Relaxed structures from a DFT study of As on N's site in free-standing monolayer h-BN

They can include metastable forms and reference structures, such as a clean host or a free molecule. Learned potentials proposed many of the starting structures, and made any amorphous part.

A slab (AsB81N80, charge +1, net moment 1 μB), relaxed in rev-vdW-DF2:
162
Lattice="22.5838 0 0 -11.2919 19.5581 0 0 0 16" pbc="T T F"
B 10.037 -0.001 6.945
N 10.037 1.449 6.938
N 12.547 1.448 6.944
B 11.292 2.174 6.928
N 8.782 3.622 6.938
N 11.292 3.622 6.91
N 13.802 3.621 6.938
B 10.038 4.346 6.91
B 12.546 4.345 6.907
N 7.528 5.795 6.941
N 10.037 5.795 6.891
N 12.547 5.795 6.884
N 15.057 5.794 6.924
B 8.781 6.519 6.903
B 11.292 6.52 6.876
B 13.803 6.518 6.887
B 16.311 6.518 6.942
N 6.273 7.968 6.936
N 8.782 7.968 6.889
N 11.292 7.968 6.863
N 13.802 7.968 6.865
N 16.312 7.967 6.9
B -5.017 8.691 6.913
B 7.528 8.694 6.906
B 10.038 8.692 6.873
B 12.546 8.692 6.859
B 15.057 8.693 6.871
N -5.018 10.141 6.885
N -2.508 10.138 6.927
N 5.018 10.141 6.934
N 7.528 10.142 6.904
N 10.037 10.142 6.879
N 12.547 10.142 6.862
N 15.056 10.142 6.861
B -6.274 10.865 6.872
B -3.763 10.866 6.897
B -1.253 10.863 6.932
B 1.253 10.863 6.949
B 3.763 10.866 6.941
B 6.274 10.866 6.922
B 8.782 10.866 6.901
B 11.292 10.868 6.882
B 13.802 10.866 6.868
N -6.273 12.315 6.883
N -3.764 12.314 6.89
N -1.255 12.313 6.911
N 1.255 12.313 6.93
N 3.764 12.314 6.938
N 6.273 12.315 6.938
N 8.782 12.315 6.93
N 11.292 12.316 6.917
N 13.801 12.316 6.895
B -7.528 13.041 6.909
B -5.018 13.04 6.896
B -2.51 13.038 6.902
B 0 13.039 6.92
B 2.51 13.038 6.937
B 5.018 13.039 6.95
B 12.545 13.04 6.935
N -5.021 14.49 6.924
N -2.51 14.488 6.911
N 0 14.487 6.92
N 2.51 14.488 6.946
B -3.765 15.214 6.93
B -1.254 15.212 6.92
B 1.254 15.212 6.938
N -1.256 16.661 6.931
N 1.255 16.661 6.948
B -2.512 17.385 6.95
B 0 17.386 6.939
N 0 18.834 6.942
B 7.525 0.001 7.002
B 12.547 -0.001 6.955
B 15.058 0.001 7.028
N 7.528 1.449 6.998
N 15.056 1.449 7.015
B 8.782 2.173 6.955
B 13.802 2.172 6.963
N 6.274 3.622 7.035
N 16.31 3.622 7.036
B 7.528 4.347 6.967
B 15.057 4.347 6.961
N 5.02 5.796 7.035
N 17.565 5.795 7.017
B -3.765 6.521 7.038
B 6.274 6.519 6.966
N -3.763 7.967 6.966
N -1.253 7.963 7.045
N 3.764 7.968 6.997
B -2.509 8.689 6.976
B 0 8.691 7.022
B 2.509 8.689 7.002
B 5.018 8.692 6.952
N 0 10.138 6.962
N 2.508 10.139 6.959
B 7.528 13.04 6.956
B 10.038 13.039 6.953
N -7.529 14.489 6.961
N 5.02 14.489 6.979
N 7.528 14.488 7.008
N 10.037 14.487 7.028
N 12.546 14.488 7.009
B -8.781 15.21 7.031
B -6.276 15.215 6.972
B 3.765 15.214 6.976
B 6.275 15.214 7.023
N -6.277 16.664 7.041
N -3.767 16.662 6.96
N 3.766 16.662 7.003
B -5.02 17.386 7.02
B 2.511 17.385 6.978
N -2.512 18.834 6.96
N 2.511 18.834 6.983
B 6.277 2.173 7.058
B 16.307 2.173 7.071
B 5.02 4.347 7.098
B 17.564 4.347 7.093
N -2.512 5.799 7.15
B 3.766 6.522 7.058
N 1.254 7.963 7.057
B 8.781 15.209 7.064
B 11.292 15.211 7.085
N -8.781 16.656 7.143
N 6.276 16.664 7.087
B 5.019 17.386 7.062
N -5.023 18.835 7.055
N 5.023 18.835 7.09
B 5.015 0 7.163
B 17.568 0 7.192
N 5.024 1.45 7.159
N 17.559 1.449 7.178
N 3.772 3.627 7.242
N 18.812 3.627 7.244
N 2.513 5.8 7.16
B -1.253 6.516 7.158
B 1.253 6.516 7.165
N 8.78 16.655 7.173
N 11.292 16.651 7.238
B -7.53 17.388 7.153
B 7.529 17.387 7.189
B 3.782 2.177 7.307
B 18.802 2.178 7.319
B 2.522 4.36 7.308
B 20.062 4.36 7.307
N 0 5.789 7.273
B 10.032 17.367 7.315
B 12.552 17.368 7.301
N -7.533 18.837 7.269
N 7.533 18.837 7.298
B 0 4.356 7.512
B -8.774 19.553 7.509
B 8.775 19.554 7.526
N 2.55 1.458 7.58
N 20.035 1.459 7.592
N -1.283 3.653 7.584
N 1.283 3.652 7.581
N -10.025 18.794 7.58
N 10.027 18.794 7.59
B 1.401 2.257 7.959
B 21.185 2.258 7.965
B 11.294 19.39 7.963
As 0.004 1.45 9.141

A slab (AsB81N80), relaxed in rev-vdW-DF2:
162
Lattice="22.5838 0 0 -11.2919 19.5581 0 0 0 16" pbc="T T F"
B 10.036 0 6.932
B 12.548 0 6.932
N 10.037 1.448 6.924
N 12.547 1.448 6.924
B 8.782 2.173 6.942
B 11.292 2.173 6.915
B 13.801 2.173 6.942
N 8.782 3.622 6.928
N 11.292 3.621 6.904
N 13.802 3.622 6.928
B 10.037 4.346 6.907
B 12.547 4.346 6.907
N 7.528 5.795 6.934
N 10.037 5.795 6.897
N 12.547 5.795 6.897
N 15.056 5.795 6.934
B 8.782 6.519 6.906
B 11.292 6.519 6.891
B 13.802 6.519 6.906
N 6.273 7.968 6.928
N 8.782 7.968 6.897
N 11.292 7.968 6.887
N 13.802 7.968 6.896
N 16.311 7.968 6.928
B -5.018 8.692 6.942
B 5.018 8.692 6.942
B 7.528 8.692 6.907
B 10.037 8.693 6.891
B 12.547 8.693 6.891
B 15.056 8.692 6.907
N -5.018 10.141 6.924
N 5.018 10.141 6.924
N 7.528 10.141 6.904
N 10.037 10.142 6.897
N 12.547 10.142 6.896
N 15.056 10.141 6.904
B -6.273 10.866 6.914
B -3.763 10.865 6.932
B 3.763 10.865 6.932
B 6.273 10.866 6.915
B 8.782 10.866 6.907
B 11.292 10.866 6.906
B 13.801 10.866 6.907
N -6.273 12.315 6.924
N -3.764 12.314 6.926
N -1.255 12.313 6.932
N 1.255 12.313 6.932
N 3.764 12.314 6.926
N 6.273 12.315 6.924
N 8.783 12.315 6.928
N 11.292 12.315 6.934
N 13.801 12.315 6.928
B -7.528 13.039 6.942
B -5.019 13.04 6.932
B -2.509 13.039 6.929
B 0 13.038 6.929
B 2.509 13.039 6.929
B 5.019 13.04 6.932
B 7.528 13.039 6.942
N -2.51 14.488 6.932
N 0 14.488 6.925
N 2.51 14.488 6.932
B -1.255 15.212 6.929
B 1.255 15.212 6.929
N -1.255 16.661 6.932
N 1.256 16.661 6.932
B 0 17.385 6.929
N 0 18.834 6.926
B 7.525 0 6.993
B 15.059 0 6.993
N 7.528 1.449 6.984
N 15.056 1.449 6.984
B 6.275 2.174 7.042
B 16.308 2.174 7.042
N 6.274 3.622 7.018
N 16.31 3.622 7.018
B 7.528 4.346 6.956
B 15.056 4.346 6.956
N 5.019 5.795 7.018
N 17.565 5.795 7.018
B -3.765 6.521 7.042
B 3.765 6.521 7.042
B 6.273 6.519 6.956
B 16.311 6.519 6.956
N -3.764 7.968 6.984
N -1.253 7.964 7.05
N 1.254 7.964 7.05
N 3.764 7.968 6.984
B -2.508 8.69 6.993
B 0 8.69 7.025
B 2.508 8.69 6.993
N -2.508 10.139 6.953
N 0 10.139 6.971
N 2.509 10.139 6.953
B -1.254 10.864 6.952
B 1.254 10.864 6.952
B 10.037 13.039 6.956
B 12.547 13.039 6.956
N -7.528 14.488 6.984
N -5.02 14.489 6.953
N 5.02 14.489 6.953
N 7.528 14.488 6.984
N 10.037 14.487 7.018
N 12.547 14.487 7.018
B -8.782 15.21 7.042
B -6.275 15.214 6.993
B -3.765 15.213 6.952
B 3.765 15.213 6.951
B 6.275 15.214 6.993
B 8.782 15.21 7.042
N -6.277 16.664 7.05
N -3.766 16.662 6.971
N 3.766 16.662 6.971
N 6.277 16.664 7.05
B -5.021 17.386 7.025
B -2.511 17.385 6.952
B 2.511 17.385 6.951
B 5.021 17.386 7.025
N -5.023 18.835 7.05
N -2.512 18.834 6.953
N 2.512 18.834 6.953
N 5.023 18.835 7.05
N 5.024 1.449 7.142
N 17.56 1.449 7.142
B 5.021 4.347 7.079
B 17.563 4.347 7.079
N -2.512 5.799 7.142
N 2.513 5.799 7.142
B 11.292 15.21 7.079
N -8.78 16.656 7.142
N 8.78 16.656 7.142
B 5.016 0.001 7.153
B 17.568 0.001 7.152
N 3.772 3.626 7.223
N 18.812 3.626 7.222
B -1.254 6.517 7.153
B 1.254 6.517 7.153
N 11.292 16.651 7.222
B -7.53 17.387 7.153
B 7.53 17.387 7.152
B 3.782 2.176 7.289
B 18.802 2.176 7.289
B 2.521 4.36 7.289
B 20.063 4.36 7.289
N 0 5.789 7.26
B 10.031 17.368 7.289
B 12.553 17.368 7.289
N -7.533 18.837 7.26
N 7.533 18.837 7.26
B 0 4.355 7.494
B -8.775 19.554 7.494
B 8.775 19.554 7.493
N 2.549 1.458 7.561
N 20.035 1.458 7.561
N -1.283 3.652 7.561
N 1.283 3.652 7.561
N -10.025 18.794 7.561
N 10.025 18.794 7.561
B 1.402 2.258 7.935
B 21.182 2.258 7.935
B 11.292 19.388 7.935
As 0 1.449 9.113

A slab (AsB81N80, charge -1, net moment 1 μB), relaxed in rev-vdW-DF2:
162
Lattice="22.5838 0 0 -11.2919 19.5581 0 0 0 16" pbc="T T F"
B 10.036 -0.001 6.893
B 12.548 -0.001 6.894
N 10.037 1.448 6.893
N 12.547 1.448 6.894
B 8.78 2.172 6.917
B 11.292 2.172 6.887
B 13.803 2.172 6.918
N 8.781 3.621 6.909
N 11.292 3.621 6.88
N 13.802 3.621 6.91
B 7.525 4.345 6.942
B 10.036 4.345 6.885
B 12.548 4.345 6.886
B 15.059 4.345 6.943
N 7.527 5.794 6.918
N 10.037 5.794 6.876
N 12.547 5.794 6.877
N 15.057 5.794 6.919
B 6.27 6.518 6.941
B 8.781 6.518 6.887
B 11.292 6.519 6.87
B 13.803 6.518 6.888
B 16.314 6.518 6.942
N 6.272 7.967 6.908
N 8.782 7.968 6.876
N 11.292 7.968 6.865
N 13.802 7.968 6.876
N 16.312 7.967 6.909
B -5.016 8.691 6.917
B 5.016 8.691 6.916
B 7.526 8.692 6.884
B 10.037 8.693 6.869
B 12.547 8.693 6.87
B 15.057 8.692 6.885
N -5.018 10.141 6.892
N -2.508 10.14 6.912
N 0 10.14 6.925
N 2.508 10.14 6.912
N 5.018 10.141 6.892
N 7.527 10.142 6.879
N 10.037 10.142 6.875
N 12.547 10.142 6.876
N 15.056 10.142 6.879
B -6.272 10.866 6.886
B -3.763 10.865 6.892
B -1.254 10.864 6.903
B 1.254 10.864 6.903
B 3.763 10.865 6.892
B 6.272 10.866 6.886
B 8.782 10.867 6.884
B 11.292 10.868 6.886
B 13.802 10.867 6.884
N -6.273 12.315 6.892
N -3.764 12.314 6.881
N -1.255 12.314 6.879
N 1.255 12.314 6.879
N 3.764 12.314 6.881
N 6.273 12.315 6.892
N 8.783 12.316 6.908
N 11.292 12.316 6.918
N 13.801 12.316 6.908
B -7.528 13.041 6.916
B -5.019 13.04 6.892
B -2.509 13.039 6.879
B 0 13.038 6.874
B 2.509 13.039 6.88
B 5.019 13.04 6.893
B 7.528 13.041 6.917
B 10.037 13.042 6.941
B 12.546 13.042 6.941
N -5.019 14.489 6.911
N -2.51 14.488 6.879
N 0 14.488 6.867
N 2.51 14.488 6.88
N 5.019 14.489 6.913
B -3.765 15.213 6.902
B -1.255 15.212 6.874
B 1.255 15.212 6.874
B 3.765 15.213 6.904
N -3.765 16.661 6.925
N -1.255 16.661 6.879
N 1.255 16.661 6.88
N 3.765 16.661 6.926
B -2.511 17.385 6.903
B 0 17.385 6.881
B 2.511 17.385 6.904
N -2.511 18.834 6.912
N 0 18.834 6.882
N 2.511 18.834 6.914
B 7.524 -0.001 6.963
B 15.06 -0.001 6.964
N 7.527 1.448 6.96
N 15.057 1.448 6.961
B 6.271 2.172 7.026
B 16.313 2.172 7.027
N 6.273 3.621 7.008
N 16.311 3.621 7.008
N 5.018 5.795 7.007
N 17.566 5.795 7.008
B -3.761 6.518 7.026
B 3.761 6.518 7.026
N -3.763 7.968 6.96
N -1.253 7.966 7.019
N 1.253 7.966 7.018
N 3.763 7.968 6.96
B -2.507 8.69 6.963
B 0 8.691 6.991
B 2.507 8.69 6.962
N -7.528 14.489 6.959
N 7.528 14.489 6.96
N 10.037 14.488 7.007
N 12.547 14.488 7.007
B -8.782 15.215 7.025
B -6.274 15.215 6.962
B 6.274 15.215 6.963
B 8.782 15.215 7.026
N -6.274 16.663 7.018
N 6.274 16.663 7.019
B -5.02 17.386 6.991
B 5.02 17.386 6.993
N -5.021 18.833 7.019
N 5.021 18.833 7.02
B 5.015 -0.001 7.123
B 17.569 -0.001 7.124
N 5.022 1.448 7.124
N 17.562 1.448 7.124
B 5.015 4.344 7.069
B 17.568 4.344 7.07
N -2.51 5.798 7.124
N 2.51 5.798 7.124
B -1.252 6.517 7.123
B 1.252 6.517 7.123
B 11.292 15.216 7.069
N -8.78 16.658 7.123
N 8.78 16.658 7.124
B -7.529 17.389 7.123
B 7.529 17.389 7.124
N 3.769 3.625 7.21
N 18.814 3.625 7.211
N 0 5.794 7.232
N 11.292 16.654 7.21
N -7.528 18.834 7.232
N 7.528 18.834 7.232
B 3.772 2.172 7.273
B 18.812 2.172 7.273
B -2.512 4.354 7.273
B 2.512 4.354 7.273
B -10.032 17.379 7.273
B 10.032 17.379 7.273
N 2.542 1.454 7.525
N 20.042 1.454 7.525
N -1.275 3.648 7.525
N 1.275 3.648 7.525
B 0 4.354 7.467
N -10.025 18.803 7.524
N 10.025 18.803 7.525
B -8.775 19.554 7.466
B 8.775 19.554 7.467
B 1.374 2.242 7.89
B 21.21 2.242 7.89
B 11.292 19.42 7.89
As 0 1.449 9.135
